Relaxed structures from a DFT study of gaseous RuCp(allyl)(CO); name: (allyl)(carbonyl)(cyclopentadienyl)ruthenium

They can include metastable forms and fragments. An ion may have rearranged or come apart. Learned potentials proposed many of the starting structures.

The neutral form of RuCp(allyl)(CO) (9 C, 10 H, 1 O and 1 Ru atoms, singlet), relaxed in ωB97X-D3(BJ):
21
pbc="F F F"
Ru 0.254 0.029 0.211
C 0.024 1.199 -1.673
C 0.636 2.01 -0.678
C -0.298 2.155 0.413
C -1.475 1.431 0.079
C -1.277 0.83 -1.204
H 0.472 0.904 -2.621
H 1.623 2.465 -0.741
H -0.14 2.739 1.318
H -2.368 1.343 0.698
H -2.002 0.224 -1.745
C -0.588 -1.624 1.348
C -0.331 -1.981 -0.007
C 0.993 -1.88 -0.525
H 0.096 -1.95 2.137
H -1.633 -1.55 1.665
H -1.171 -2.082 -0.702
H 1.839 -2.236 0.07
H 1.126 -1.997 -1.605
C 1.671 -0.015 1.411
O 2.552 -0.015 2.151

The cation of RuCp(allyl)(CO) (9 C, 10 H, 1 O and 1 Ru atoms, charge +1, doublet), relaxed in ωB97X-D3(BJ):
21
pbc="F F F"
Ru 0.003 0.011 0.469
C 0.482 1.067 -1.475
C 1.051 1.758 -0.37
C -0.027 2.192 0.482
C -1.252 1.759 -0.108
C -0.934 1.045 -1.305
H 1.036 0.622 -2.3
H 2.112 1.958 -0.217
H 0.075 2.785 1.392
H -2.253 1.928 0.289
H -1.653 0.601 -1.993
C 0.931 -1.762 -0.39
C -0.119 -2.162 0.486
C -1.407 -1.674 0.209
H 0.726 -1.715 -1.463
H 1.964 -2.001 -0.127
H 0.105 -2.623 1.454
H -1.738 -1.58 -0.828
H -2.199 -1.775 0.958
C 1.184 -0.181 1.987
O 1.915 -0.254 2.848

The anion of RuCp(allyl)(CO) (9 C, 10 H, 1 O and 1 Ru atoms, charge -1, doublet), relaxed in ωB97X-D3(BJ):
21
pbc="F F F"
Ru 0.541 -0.505 -0.714
C 0.962 0.629 1.208
C 2.214 0.277 0.613
C 2.287 -1.149 0.578
C 1.099 -1.678 1.183
C 0.283 -0.579 1.566
H 0.575 1.637 1.361
H 2.979 0.967 0.257
H 3.115 -1.737 0.179
H 0.86 -2.733 1.314
H -0.703 -0.64 2.027
C -1.241 0.45 -1.431
C -2.129 0.81 -0.307
C -2.273 2.008 0.297
H -0.895 1.353 -1.972
H -1.776 -0.195 -2.147
H -2.719 -0.026 0.103
H -1.712 2.887 -0.045
H -2.929 2.139 1.166
C 0.67 -1.584 -2.168
O 0.793 -2.332 -3.067
